Relaxed structures: amorphous SiO2/HfO2 with an oxide layer of 50% Tb and 50% Tl

Each slab has the added oxide between SiO2 below and HfO2 above. Learned potentials melted, quenched and relaxed it. DFT then relaxed only its middle, for up to 12 steps.

A slab (Hf24O104Si24Tb4Tl4), relaxed in r2SCAN:
160
Lattice="10.5 0 0 0 10.5 0 0 0 29" pbc="T T F"
O 5.545 3.432 5.24
O 0.218 3.483 5.235
O 7.656 1.917 5.309
O 2.867 2.865 5.273
O 0.972 0.906 5.371
O 0.403 8.743 5.428
O 8.999 10.304 5.428
O 10.279 6.094 5.546
O 8.203 4.44 5.644
Si 1.363 2.436 5.762
Si 7.058 3.302 5.856
Si 0.024 10.211 5.95
Si 9.795 4.607 5.995
O 2.228 7.192 5.958
Si 4.264 2.882 6.119
Si 7.805 0.562 6.173
Si 0.621 7.326 6.169
O 6.435 10.212 6.169
O 4.045 9.175 6.418
O 4.459 1.349 6.648
Si 3.308 7.849 6.967
Si 5.028 10.358 6.951
O 4.31 6.599 7.257
O 1.403 2.57 7.383
O 6.815 3.069 7.427
O 4.238 3.925 7.377
O 10.083 4.404 7.607
O 0.079 10.281 7.587
O 8.265 0.832 7.718
O 2.075 5.135 7.788
O 0.199 7.421 7.753
Si 3.682 5.298 8.01
Si 1.043 3.939 8.183
O 2.537 8.238 8.355
O 5.268 10.115 8.531
Si 9.358 0.05 8.639
Si 6.691 3.22 8.999
Si 1.107 7.934 9.086
O 8.778 9.161 9.247
O 5.411 2.283 9.304
O 6.419 4.783 9.342
O 3.832 5.669 9.578
O 1.044 3.57 9.704
O 9.926 0.882 9.899
O 7.635 6.955 9.964
O 1.004 9.338 10.003
O 7.842 2.746 10.06
Si 5.176 9.673 10.081
O 1.029 6.708 10.205
O 4.289 8.326 10.346
Si 7.983 8.461 10.5
Si 6.862 5.706 10.606
Si 4.165 6.745 10.743
O 6.635 9.372 10.67
Si 0.602 0.225 10.806
Si 4.836 2.05 10.776
O 4.538 0.442 10.925
O 3.528 3.002 10.88
Si 1.917 3.093 10.953
O 1.56 1.518 11.155
O 5.562 6.284 11.4
Si 7.538 3.095 11.652
O 7.605 4.75 11.689
Si 1.448 6.075 11.695
O 5.943 2.605 11.838
O 1.567 4.391 11.915
O 3.002 6.592 11.86
O 8.701 8.291 11.895
O 0.278 10.263 12.302
O 8.429 2.507 12.808
O 0.55 6.545 12.919
Tl 3.953 8.88 13.52
Tb 9.608 7.957 13.781
Si 0.068 0.065 13.883
Tl 3.609 2.272 13.877
O 9.021 10.195 14.174
O 0.41 1.451 14.634
O 0.879 9.319 14.58
Tl 0.922 4.156 14.775
O 6.137 9.39 14.784
Tb 8.296 1.735 14.854
O 6.039 2.045 14.942
O 3.662 0.271 15.294
O 5.854 6.444 15.488
Tb 5.878 4.288 15.768
O 8.644 7.396 15.817
O 3.619 3.676 15.887
Hf 5.516 0.424 16.024
Hf 6.688 8.054 16.081
O 8.067 3.594 16.188
Tb 1.793 0.033 16.289
O 7.567 0.383 16.616
Tl 3.165 6.95 16.912
O 5.324 9.11 17.319
O 1.986 1.853 17.532
O 4.986 1.725 17.642
O 2.298 8.988 17.632
O 5.025 4.751 17.714
O 10.31 5.281 17.668
O 9.721 1.749 17.848
Hf 3.522 3.164 17.794
Hf 9.168 7.046 17.83
O 10.176 8.917 17.772
Hf 8.854 3.713 18.016
O 7.604 8.345 18.158
Hf 8.77 10.383 18.162
O 7.759 5.598 18.337
O 7.249 3.21 19.11
O 2.094 3.761 19.158
Hf 0.851 1.77 19.296
Hf 6.058 5.093 19.333
O 2.064 6.953 19.336
Hf 1.183 8.875 19.288
Hf 5.878 8.906 19.262
O 7.231 0.089 19.404
Hf 5.938 1.666 19.437
Hf 0.933 5.362 19.44
O 1.939 0.173 19.634
O 5.267 6.987 19.665
O 9.964 0.072 19.827
O 4.747 3.402 19.826
O 10.042 3.576 19.802
O 9.961 7.007 19.753
O 4.761 10.486 19.86
O 0.696 1.766 21.473
O 5.945 1.765 21.471
O 0.698 5.266 21.474
O 5.948 5.267 21.474
O 0.697 8.765 21.473
O 5.947 8.765 21.474
O 3.418 1.763 21.668
O 8.669 1.763 21.667
O 3.418 5.262 21.668
O 8.67 5.262 21.669
O 3.419 8.761 21.669
O 8.669 8.762 21.669
Hf 4.532 0.012 21.956
Hf 9.783 0.013 21.956
Hf 4.532 3.512 21.956
Hf 9.784 3.512 21.957
Hf 4.534 7.012 21.958
Hf 9.783 7.013 21.957
Hf 1.947 1.761 23.057
Hf 7.196 1.761 23.057
Hf 1.947 5.261 23.059
Hf 7.197 5.261 23.058
Hf 1.947 8.759 23.058
Hf 7.197 8.76 23.057
O 0.651 0.014 23.43
O 5.9 0.016 23.429
O 0.651 3.515 23.431
O 5.901 3.515 23.429
O 0.65 7.016 23.433
O 5.9 7.015 23.432
O 3.092 0.011 23.479
O 8.342 0.01 23.479
O 3.093 3.511 23.482
O 8.343 3.511 23.481
O 3.092 7.008 23.481
O 8.342 7.01 23.481

A slab (Hf24O104Si24Tb4Tl4), relaxed in r2SCAN:
160
Lattice="10.5 0 0 0 10.5 0 0 0 29" pbc="T T F"
O 1.528 5.65 5.196
O 10.086 7.745 5.296
O 4.692 8.739 5.337
O 2.846 0.21 5.445
O 2.357 2.89 5.398
O 7.409 8.107 5.384
O 0.362 1.265 5.471
O 3.949 4.829 5.821
O 2.122 8.178 5.816
Si 0.961 7.053 5.878
O 8.904 10.155 5.865
Si 1.901 1.433 5.96
Si 2.369 4.428 5.951
Si 8.849 8.543 6.017
Si 3.306 9.261 6.044
O 8.444 2.309 6.097
O 6.804 4.389 6.11
Si 5.981 8.136 6.147
Si 9.491 1.085 6.317
Si 5.364 5.053 6.591
O 5.612 6.641 6.631
Si 8.04 3.655 6.92
O 9.398 4.539 7.172
O 1.598 4.3 7.407
O 0.579 6.617 7.395
O 6.166 9.104 7.455
O 1.927 1.31 7.592
O 8.875 8.168 7.591
O 3.611 9.394 7.643
O 9.86 1.13 7.904
Si 0.256 5.11 7.91
O 5.057 4.369 8.022
O 7.438 3.297 8.398
Si 4.966 9.235 8.534
Si 0.757 1.27 8.709
Si 6.04 3.777 9.148
Si 8.59 8.066 9.187
O 5.28 0.069 9.339
O 7.468 6.912 9.311
O 0.175 4.991 9.525
O 5.075 7.91 9.526
O 0.983 2.588 9.58
O 0.823 0.094 9.778
O 10.104 7.847 9.826
O 5.227 2.572 9.882
O 6.269 5.015 10.171
Si 6.062 6.696 10.265
O 8.003 9.211 10.275
Si 4.816 1.096 10.484
Si 0.942 3.913 10.478
O 3.237 0.622 10.714
O 2.444 4.392 10.861
Si 1.735 0.179 11.111
O 4.463 6.224 11.183
Si 0.203 8.045 11.316
O 1.41 9.155 11.608
O 6.692 7.419 11.678
O 0.088 3.463 11.794
Si 3.628 4.975 11.824
O 1.007 6.738 11.806
Si 7.816 8.631 11.815
O 5.556 0.902 11.868
Tl 7.255 3.02 12.213
O 1.349 1.196 12.305
Tl 4.096 8.195 12.32
O 9.375 8.254 12.264
O 4.495 3.856 12.56
Si 0.2 2.231 12.863
O 9.35 1.371 13.042
O 7.38 9.497 13.123
O 2.839 5.625 13.18
Si 1.334 6.316 13.344
O 0.19 5.319 13.784
Tb 5.219 0.276 13.944
O 0.758 2.698 14.321
O 6.987 1.376 14.363
O 1.405 7.485 14.431
Hf 8.755 10.464 14.41
Tb 3.794 3.75 14.643
O 0.174 9.977 14.633
O 3.63 1.592 14.672
O 8.773 3.69 15.141
Tb 1.65 0.882 15.374
Tl 7.452 6.934 15.38
Hf 0.055 4.454 15.52
O 5.7 3.873 15.806
Hf 7.375 2.59 15.883
O 2.146 4.512 15.894
O 5.441 9.934 15.941
Hf 0.427 8.192 16.029
O 8.877 8.899 15.993
O 8.75 0.983 16.248
O 9.655 6.188 16.324
O 2.058 9.418 16.442
Si 5.668 0.06 17.385
O 1.032 1.238 17.479
O 6.324 1.573 17.457
O 1.31 6.963 17.512
Hf 5.819 4.766 17.649
O 4.172 5.796 17.551
O 7.71 3.631 17.668
O 0.266 4.25 17.698
Hf 8.754 10.128 17.737
Hf 2.322 5.184 17.853
O 7.158 6.137 17.943
O 4.152 0.333 18.101
O 6.854 9.671 18.117
O 10.47 9.125 18.217
Hf 8.996 5.238 18.27
Hf 2.113 10.196 18.287
O 2.784 3.389 18.7
Tb 0.525 2.571 19.21
Tl 4.769 7.99 19.204
O 8.984 1.019 19.271
O 5.593 3.628 19.289
Hf 7.448 2.426 19.405
Hf 0.801 7.509 19.437
Hf 4.123 2.074 19.469
O 2.282 8.813 19.643
O 9.053 3.705 19.706
O 9.536 6.44 19.727
O 2.081 5.977 19.803
O 2.319 1.081 19.888
O 5.873 1.123 19.986
O 0.545 2.18 21.531
O 4.046 2.179 21.533
O 7.548 2.181 21.533
O 0.548 7.428 21.531
O 4.046 7.429 21.528
O 7.546 7.431 21.53
O 0.55 4.903 21.727
O 4.048 4.902 21.728
O 7.548 4.904 21.726
O 0.552 10.154 21.729
O 4.049 10.152 21.729
O 7.548 10.154 21.727
Hf 2.301 0.767 22.018
Hf 5.799 0.768 22.018
Hf 9.3 0.767 22.016
Hf 2.299 6.017 22.015
Hf 5.798 6.018 22.014
Hf 9.299 6.017 22.013
Hf 0.549 3.431 23.116
Hf 4.049 3.432 23.117
Hf 7.549 3.432 23.116
Hf 0.55 8.681 23.115
Hf 4.048 8.68 23.115
Hf 7.547 8.681 23.115
O 2.297 2.139 23.488
O 5.798 2.139 23.488
O 9.299 2.135 23.488
O 2.299 4.58 23.545
O 5.799 4.579 23.542
O 9.299 4.577 23.538
O 2.301 7.388 23.485
O 5.797 7.388 23.485
O 9.297 7.385 23.485
O 2.299 9.829 23.547
O 5.798 9.829 23.543
O 9.299 9.825 23.539

A slab (Hf24O104Si24Tb4Tl4), relaxed in r2SCAN:
160
Lattice="10.5 0 0 0 10.5 0 0 0 29" pbc="T T F"
O 2.196 9.582 5.209
O 3.457 1.497 5.349
O 4.907 9.695 5.368
O 2.229 6.995 5.494
O 3.56 4.339 5.592
O 10.252 8.343 5.725
Si 3.481 10.419 5.78
Si 1.383 8.343 5.928
O 7.583 8.795 5.98
Si 3.714 2.834 6.279
Si 2.72 5.62 6.258
Si 6.082 9.27 6.444
O 10.402 2.577 6.489
O 9.355 0.16 6.565
O 1.267 4.969 6.579
Si 9.071 9.065 6.636
O 5.261 2.635 6.799
O 6.335 0.138 7.26
Si 9.438 1.567 7.345
Si 0.986 3.529 7.253
O 5.471 8.047 7.308
O 2.467 2.821 7.375
O 3.37 10.364 7.42
O 7.912 2.169 7.498
O 3.667 6.087 7.505
O 1.453 8.596 7.534
Si 6.341 1.71 7.615
O 9.073 8.654 8.224
Si 4.519 7.212 8.317
Si 2.511 9.425 8.438
O 0.241 3.894 8.626
O 10.253 1.353 8.739
O 9.43 6.233 8.965
O 3.45 8.221 9.028
O 5.883 1.867 9.182
Si 8.914 7.673 9.514
O 1.86 10.396 9.508
O 5.143 6.43 9.572
Si 10.104 4.957 9.695
Si 0.663 0.874 9.967
Tl 3.706 4.327 10.042
O 7.527 7.594 10.286
O 8.282 1.545 10.383
O 8.874 4.21 10.452
Si 6.661 1.647 10.572
O 9.989 8.214 10.593
O 1.272 2.175 10.741
O 0.668 5.388 10.832
O 10.404 0.16 11.166
O 6.109 0.354 11.345
Si 8.505 2.904 11.3
O 6.843 2.998 11.526
Tb 6.047 6.877 11.62
Si 9.853 9.285 11.795
O 2.998 5.811 11.928
Tl 2.745 8.634 11.916
Si 0.834 2.426 12.295
Si 1.479 5.395 12.274
O 8.35 9.642 12.292
O 9.688 2.633 12.389
Si 6.819 10.05 12.583
O 1.525 3.8 12.757
O 6.021 8.693 12.873
O 0.255 8.755 12.976
O 1.424 1.289 13.275
O 0.737 6.09 13.534
O 6.633 6.173 13.664
O 6.754 0.436 13.929
O 3.51 7.653 13.917
O 7.353 3.085 14.199
Tl 3.715 5.365 14.491
Si 1.606 0.682 14.773
O 2.813 10.111 14.827
Si 6.969 1.722 14.909
Tb 0.028 7.748 14.853
Tb 6.66 7.982 15.08
O 0.232 10.336 15.065
Tl 0.013 3.985 15.226
Si 3.281 8.563 15.235
Tb 7.21 4.88 15.354
O 8.601 9.167 15.512
O 8.435 1.367 15.71
O 1.639 1.885 15.838
O 8.648 6.583 15.824
Si 9.354 0.016 15.907
O 5.703 1.896 15.882
O 1.968 7.847 15.978
O 4.728 8.576 16.021
O 5.937 6.215 16.433
O 9.866 0.366 17.419
O 7.179 3.452 17.597
O 0.12 5.87 17.599
O 3.505 0.775 17.66
O 3.513 3.294 17.722
O 3.372 6.033 17.686
O 7.002 8.289 17.709
O 10.444 8.397 17.658
O 6.98 0.741 17.849
O 10.438 3.023 17.814
Hf 8.824 7.207 17.797
Hf 5.201 1.867 17.871
Hf 1.894 2.053 17.879
Hf 5.021 7.322 17.875
O 3.338 8.512 18.048
Hf 1.707 7.207 18.08
Hf 8.622 1.923 18.152
O 8.557 5.702 19.08
O 1.53 0.511 19.185
Hf 0.006 4.557 19.2
Hf 3.484 4.651 19.212
O 5.348 5.742 19.228
Hf 10.363 9.775 19.248
Hf 6.917 4.503 19.31
Hf 6.933 9.767 19.258
Hf 3.405 9.977 19.298
O 5.189 0.462 19.462
O 8.733 0.516 19.636
O 1.75 3.236 19.648
O 5.275 3.174 19.641
O 1.707 5.727 19.557
O 8.722 8.428 19.647
O 1.537 8.474 19.743
O 5.272 8.451 19.694
O 8.688 3.228 19.753
O 3.45 4.354 21.377
O 6.953 4.356 21.376
O 10.451 4.355 21.376
O 3.447 9.602 21.358
O 6.95 9.603 21.36
O 10.451 9.603 21.358
O 3.455 1.829 21.566
O 6.954 1.832 21.568
O 10.453 1.832 21.567
O 3.452 7.077 21.561
O 6.952 7.077 21.56
O 10.451 7.077 21.559
Hf 1.702 8.194 21.843
Hf 5.202 8.194 21.842
Hf 8.702 8.193 21.843
Hf 1.704 2.946 21.862
Hf 5.203 2.946 21.863
Hf 8.703 2.947 21.862
Hf 3.453 0.355 22.945
Hf 6.954 0.357 22.947
Hf 10.453 0.357 22.946
Hf 3.452 5.614 22.956
Hf 6.951 5.614 22.957
Hf 10.452 5.613 22.956
O 1.7 4.322 23.331
O 5.202 4.322 23.331
O 8.701 4.322 23.332
O 1.703 9.569 23.311
O 5.201 9.568 23.309
O 8.705 9.566 23.311
O 1.704 1.507 23.382
O 5.205 1.506 23.385
O 8.703 1.506 23.384
O 1.701 6.763 23.376
O 5.202 6.764 23.378
O 8.701 6.763 23.378

A slab (Hf24O104Si24Tb4Tl4), relaxed in r2SCAN:
160
Lattice="10.5 0 0 0 10.5 0 0 0 29" pbc="T T F"
O 2.8 1.732 5.176
O 3.78 4.45 5.269
O 2.109 9.531 5.408
O 5.702 6.305 5.524
O 2.849 6.98 5.601
Si 4.111 5.93 5.92
Si 3.501 2.99 5.958
O 8.087 7.658 5.994
Si 2.239 0.499 6.106
Si 1.842 8.138 6.25
O 0.204 7.961 6.306
O 4.866 2.257 6.448
O 8.111 5.045 6.397
Si 7.133 6.383 6.396
O 0.777 1.049 6.533
O 9.102 10.183 6.512
O 8.94 2.442 6.821
Si 9.228 8.556 6.764
Si 9.775 1.052 7.121
O 2.535 3.349 7.223
O 3.264 0.193 7.388
Si 8.142 3.76 7.422
O 4.159 5.885 7.544
O 6.579 3.515 7.7
O 2.259 8.384 7.819
Si 5.511 2.351 7.923
O 6.653 6.576 7.938
O 4.837 8.443 7.952
Si 3.508 9.333 8.282
Si 5.133 6.892 8.387
O 8.918 8.432 8.354
O 6.283 1.079 8.568
O 9.939 0.973 8.741
Si 2.794 3.078 8.792
O 8.663 4.085 8.933
O 4.367 2.756 8.991
O 1.822 1.905 9.308
O 2.44 4.384 9.719
O 3.542 9.675 9.836
Si 8.506 8.649 9.893
Si 0.421 1.465 9.952
O 5.022 6.599 9.954
Si 6.809 0.807 10.077
O 7.95 10.167 10.141
Si 8.614 3.353 10.361
O 7.285 7.732 10.407
O 7.47 2.208 10.541
O 10.043 2.646 10.671
O 9.801 8.296 10.755
O 5.555 0.434 11.033
O 0.761 0.361 11.07
O 0.956 6.189 11.061
Si 5.934 7.248 11.125
Si 2.182 5.071 11.2
Si 4.333 9.877 11.237
O 8.241 4.479 11.435
Si 0.314 7.505 11.746
O 5.05 8.483 11.728
O 3.441 5.672 11.968
O 1.502 8.545 12.086
O 1.583 3.883 12.156
O 6.412 6.197 12.297
Si 1.575 10.148 12.325
O 3.211 10.439 12.259
Si 7.418 4.914 12.746
Tl 9.027 1.2 12.984
O 9.924 7.241 13.095
O 6.406 3.929 13.487
O 0.856 0.102 13.668
Si 1.391 3.953 13.768
Tb 4.605 5.387 13.812
O 8.545 5.178 13.876
O 0.331 2.849 14.189
O 0.777 5.399 14.231
Si 9.831 6.117 14.285
Tl 6.325 9.162 14.341
O 2.881 3.911 14.486
O 5.13 7.166 14.877
Tb 0.386 1.231 15.573
Tl 3.151 9.004 15.573
O 9.438 6.636 15.731
Tl 9.104 9.025 15.822
O 5.356 1.93 15.919
Tb 7.107 3.327 15.857
O 5.228 4.628 15.921
O 8.756 1.755 16.099
Hf 3.777 3.188 16.233
O 2.362 1.709 16.288
O 5.389 9.515 16.395
Tb 5.587 6.73 17
O 7.564 7.721 17.415
O 3.088 4.673 17.549
O 7.588 4.959 17.471
Hf 5.481 0.62 17.567
O 3.525 7.451 17.576
O 0.335 7.682 17.696
O 0.267 10.411 17.677
O 0.256 2.329 17.843
O 0.257 5.119 17.814
O 7.42 10.351 17.799
Hf 9.107 6.435 17.905
O 3.524 10.27 17.911
O 6.932 2.372 18.06
Hf 1.887 6.426 18.148
Hf 8.885 1.275 18.152
O 4.077 2.291 18.208
Hf 2.032 1.191 18.302
O 5.566 7.791 19.188
Hf 7.269 8.916 19.229
Hf 0.215 3.758 19.297
Hf 7.326 3.962 19.256
Hf 3.821 8.835 19.29
Hf 0.245 9.046 19.284
Hf 3.61 3.881 19.354
O 9.029 7.844 19.467
O 8.957 2.703 19.575
O 5.459 4.753 19.644
O 2 7.847 19.605
O 1.967 2.662 19.673
O 8.961 5.212 19.708
O 5.499 10.339 19.652
O 1.995 5.193 19.8
O 1.867 10.376 19.828
O 9.061 10.403 19.756
O 0.23 3.963 21.425
O 3.731 3.962 21.421
O 7.231 3.961 21.423
O 0.229 9.213 21.421
O 3.731 9.211 21.422
O 7.23 9.212 21.422
O 0.231 1.24 21.619
O 3.731 1.238 21.617
O 7.231 1.239 21.619
O 0.232 6.491 21.615
O 3.731 6.489 21.619
O 7.232 6.488 21.619
Hf 1.98 0.127 21.904
Hf 5.481 0.126 21.906
Hf 8.98 0.128 21.906
Hf 1.98 5.377 21.907
Hf 5.481 5.377 21.907
Hf 8.982 5.376 21.906
Hf 0.231 2.712 23.007
Hf 3.731 2.712 23.005
Hf 7.231 2.714 23.007
Hf 0.231 7.961 23.005
Hf 3.731 7.962 23.006
Hf 7.232 7.961 23.006
O 1.98 1.566 23.429
O 5.481 1.566 23.431
O 8.981 1.568 23.431
O 1.984 4.007 23.379
O 5.477 4.007 23.38
O 8.978 4.008 23.381
O 1.98 6.816 23.431
O 5.482 6.816 23.431
O 8.983 6.816 23.431
O 1.979 9.257 23.377
O 5.48 9.256 23.379
O 8.98 9.257 23.379

A slab (Hf24O104Si24Tb4Tl4), relaxed in r2SCAN:
160
Lattice="10.5 0 0 0 10.5 0 0 0 30" pbc="T T F"
O 2.996 5.014 5.408
O 5.246 6.572 5.748
O 5.366 3.873 5.809
Si 4.455 5.193 6.11
O 7.318 8.254 6.343
O 0.257 4.085 6.372
O 7.016 1.911 6.547
Si 1.819 4.564 6.475
O 10.146 8.079 6.697
Si 5.887 7.631 6.833
O 3.101 0.407 6.929
O 2.465 3.141 6.996
Si 5.922 2.995 7.068
O 1.563 6.036 7.139
O 4.772 8.794 7.086
Si 8.675 8.676 7.181
O 8.685 10.321 7.229
O 2.119 8.527 7.515
Si 8.118 1.306 7.581
Si 0.922 7.451 7.578
Si 3.167 1.871 7.677
O 9.255 2.443 7.692
Si 3.418 9.474 7.662
O 4.739 2.2 7.825
Si 10.026 3.853 7.825
O 4.248 5.209 7.768
O 6.521 4.073 8.159
O 9.201 5.213 8.226
O 6.17 6.789 8.206
O 8.483 7.932 8.606
Si 5.619 5.339 8.679
O 7.323 1.287 8.996
O 0.644 3.569 8.979
O 2.486 1.594 9.132
Si 9.276 6.598 9.125
O 0.328 7.123 9.071
O 3.622 9.763 9.264
Si 3.423 0.623 10.11
O 2.94 6.945 10.134
O 5.28 5.454 10.237
Si 6.574 0.983 10.397
O 4.936 1.136 10.464
Si 0.54 3.715 10.627
O 8.925 6.285 10.626
O 6.942 9.926 10.774
Si 4.342 6.6 10.932
O 1.049 5.185 11.061
O 9.529 3.361 11.153
O 5.186 7.933 11.228
O 7.106 2.196 11.332
Tl 0.086 9.325 11.348
O 1.56 2.734 11.377
Si 2.041 6.402 11.446
O 2.587 0.381 11.493
Si 6.456 8.755 11.844
Si 8.131 3.257 12.019
O 7.574 4.784 12.177
O 3.494 5.919 12.173
Si 8.415 6.212 12.179
O 1.335 7.518 12.325
O 7.523 7.594 12.254
Si 1.998 1.631 12.462
O 0.639 1.185 13.238
O 6.134 9.565 13.165
O 9.523 6.251 13.302
O 3.188 2.012 13.426
O 8.3 2.636 13.494
Tb 4.535 0.428 14.119
Tl 0.526 3.987 14.458
Tb 0.557 7.365 14.537
O 9 0.393 14.644
Tl 4.656 5.713 14.635
O 0.744 9.505 14.564
Si 0.166 0.468 14.668
Si 7.989 1.698 14.794
O 6.549 0.962 14.925
O 2.128 5.816 15.002
O 4.649 8.778 15.043
Tb 6.919 9.176 15.336
O 8.753 8.013 15.726
O 3.543 0.484 16.035
O 0.536 1.376 15.958
O 8.375 2.585 16.063
O 7.735 5.68 16.335
O 10.424 6.19 16.527
O 2.146 7.955 16.622
O 5.559 3.201 16.737
Si 8.902 6.747 16.741
Hf 3.776 9.108 16.749
Hf 2.083 5.88 17.017
O 1.758 3.762 17.069
O 4.136 5.948 17.136
Hf 7.291 3.954 17.173
O 5.858 9.141 17.314
Tb 3.69 2.307 17.399
Hf 0.28 2.395 17.692
Tl 0.166 9.312 17.721
O 9.169 3.738 18.172
O 8.731 7.253 18.302
O 4.011 0.234 18.636
O 9.541 1.02 18.6
O 1.781 1.523 18.687
O 3.936 7.926 18.765
O 3.942 4.072 18.932
O 6.758 4.88 18.94
Hf 4.986 5.84 18.931
O 1.845 6.154 19.215
Hf 5.448 9.38 19.28
O 6.748 0.301 19.624
O 0.701 3.701 19.844
O 6.283 7.55 19.838
O 1.526 9.35 20.042
Hf 9.32 4.121 20.067
Hf 2.71 0.517 20.191
Hf 8.529 0.589 20.198
Hf 8.207 7.511 20.192
Hf 2.592 4.187 20.33
Hf 2.6 7.71 20.258
O 9.08 9.234 20.718
O 3.415 2.355 20.834
O 3.875 5.902 20.79
O 9.255 5.957 20.824
O 8.99 2.39 20.897
O 4.021 9.406 20.862
O 2.624 0.632 22.473
O 7.875 0.632 22.462
O 2.625 4.111 22.471
O 7.876 4.109 22.463
O 2.637 7.62 22.468
O 7.888 7.62 22.458
O 5.153 0.622 22.667
O 10.405 0.623 22.668
O 5.154 4.116 22.667
O 10.405 4.116 22.669
O 5.164 7.62 22.655
O 10.416 7.619 22.659
Hf 4.049 5.869 22.949
Hf 9.301 5.867 22.945
Hf 9.301 9.369 22.943
Hf 4.037 2.37 22.958
Hf 9.288 2.368 22.952
Hf 4.048 9.37 22.951
Hf 6.638 7.619 24.043
Hf 1.379 0.62 24.059
Hf 6.632 0.621 24.05
Hf 1.38 4.115 24.058
Hf 6.632 4.115 24.051
Hf 1.386 7.618 24.052
O 2.675 2.371 24.44
O 7.925 2.37 24.431
O 2.683 5.868 24.422
O 7.933 5.868 24.413
O 2.682 9.371 24.423
O 7.933 9.372 24.412
O 0.231 2.368 24.481
O 5.484 2.37 24.48
O 0.242 5.872 24.476
O 5.493 5.873 24.472
O 0.241 9.366 24.474
O 5.494 9.367 24.473

A slab (Hf24O104Si24Tb4Tl4), relaxed in r2SCAN:
160
Lattice="10.5 0 0 0 10.5 0 0 0 29" pbc="T T F"
O 10.183 8.895 5.063
O 0.717 1.18 5.286
O 9.416 6.224 5.334
O 10.373 3.712 5.412
O 7.665 4.291 5.684
O 4.187 0.811 5.781
O 5.076 3.48 5.826
Si 9.2 7.764 5.829
Si 0.645 10.102 5.758
O 7.568 8.087 5.883
O 2.205 9.547 5.914
O 2.51 2.918 5.963
Si 9.216 4.729 5.988
Si 0.905 2.618 6.089
O 4.89 8.663 6.236
Si 3.995 2.358 6.355
Si 6.223 4.49 6.432
O 5.842 6.102 6.393
Si 3.746 9.859 6.455
Si 6.169 7.696 6.692
O 10.27 10.38 7.091
O 9.73 7.758 7.364
O 9.373 4.705 7.618
O 0.59 2.769 7.709
O 4.166 2.169 7.975
O 6.368 3.982 7.959
Si 9.988 9.17 8.105
O 3.679 10.112 8.075
O 6.127 0.39 8.257
O 6.428 7.874 8.315
Si 10.389 3.931 8.631
Si 4.596 0.791 8.738
O 0.977 9.071 8.726
O 8.571 9.499 8.783
Si 7.45 4.242 9.258
O 0.999 4.755 9.445
Si 7.188 10.085 9.419
O 8.997 3.509 9.498
O 7.67 5.874 9.483
Si 6.734 7.222 9.772
O 4.416 0.543 10.325
O 7.477 0.824 10.447
O 6.609 3.397 10.38
Si 1.035 8.788 10.367
O 6.903 8.762 10.415
Tl 10.411 1.376 10.548
O 3.203 6.026 10.523
O 0.988 7.187 10.512
Si 1.624 5.717 10.633
O 5.672 6.481 10.706
O 2.153 9.86 10.873
O 10.185 9.261 11.156
Si 6.997 2.126 11.315
O 4.174 8.448 11.295
Si 4.286 6.827 11.45
Si 3.692 9.978 11.354
O 1.284 4.992 12.035
O 8.302 2.569 12.159
O 3.584 3.623 12.238
O 5.792 1.798 12.321
O 1.187 2.482 12.795
Si 2.139 3.847 12.844
Si 10.266 9.19 12.849
O 3.976 0.038 12.857
O 4.318 6.402 12.992
O 10.245 0.34 13.133
O 8.894 5.026 13.201
O 1.173 8.536 13.207
Si 8.344 3.592 13.454
O 9.014 8.488 13.523
Si 5.069 1.048 13.584
Si 0.285 1.652 13.838
Tb 4.765 4.401 13.909
O 6.91 3.523 14.223
O 9.488 2.615 14.31
O 2.382 4.246 14.404
Tl 6.845 8.501 14.421
Tl 10.154 6.427 14.544
O 6.14 0.397 14.585
O 4.356 2.121 14.604
Tl 2.893 7.965 14.673
O 0.934 1.457 15.315
Tb 6.445 2.302 16.088
Tb 2.728 2.845 16.109
O 4.645 4.192 16.241
Hf 9.75 2.382 16.402
O 8.233 0.955 16.567
O 8.41 3.799 16.631
O 0.688 3.725 16.885
O 3.077 1.099 17.959
O 6.414 6.208 18.045
O 3.087 8.926 18.033
O 6.382 9.047 18.046
O 9.724 9.023 17.974
O 6.112 1.079 18.075
O 10.217 1.307 18.063
O 6.369 3.665 18.131
O 2.873 6.195 18.052
O 2.925 3.713 18.167
O 9.886 5.993 18.171
Tb 1.203 10.101 18.238
Hf 8.08 10.185 18.235
Hf 4.667 4.849 18.268
Hf 8.028 4.967 18.276
Hf 1.248 4.995 18.395
Hf 4.649 10.102 18.535
O 8.373 3.426 19.584
Hf 2.928 7.526 19.612
Hf 6.417 7.54 19.63
Hf 9.844 7.561 19.591
Hf 2.916 2.273 19.651
Hf 6.386 2.313 19.652
O 1.04 3.46 19.743
Hf 9.986 2.228 19.795
O 1.125 8.565 19.758
O 4.658 3.408 19.866
O 8.126 8.656 19.853
O 8.15 0.876 19.963
O 4.655 6.13 20.023
O 4.691 8.677 19.975
O 1.234 0.891 20.128
O 4.612 0.88 20.14
O 1.199 6.117 20.12
O 8.098 6.124 20.081
O 2.91 2.01 21.768
O 6.409 2.008 21.769
O 9.915 2.012 21.77
O 2.908 7.26 21.767
O 6.412 7.256 21.765
O 9.92 7.262 21.768
O 2.906 4.732 21.965
O 6.408 4.73 21.961
O 9.91 4.733 21.961
O 2.911 9.983 21.968
O 6.41 9.98 21.962
O 9.912 9.983 21.967
Hf 4.657 5.844 22.247
Hf 8.158 5.845 22.249
Hf 1.161 0.598 22.254
Hf 4.659 0.596 22.253
Hf 8.159 0.595 22.254
Hf 1.159 5.849 22.251
Hf 2.906 3.26 23.354
Hf 6.406 3.258 23.353
Hf 9.909 3.262 23.354
Hf 2.91 8.508 23.354
Hf 6.41 8.506 23.351
Hf 9.912 8.511 23.355
O 1.159 1.968 23.727
O 4.658 1.963 23.727
O 8.155 1.963 23.725
O 1.159 7.216 23.727
O 4.661 7.211 23.72
O 8.16 7.213 23.72
O 1.155 4.41 23.78
O 4.658 4.404 23.775
O 8.158 4.406 23.776
O 1.162 9.658 23.784
O 4.662 9.653 23.778
O 8.158 9.655 23.779
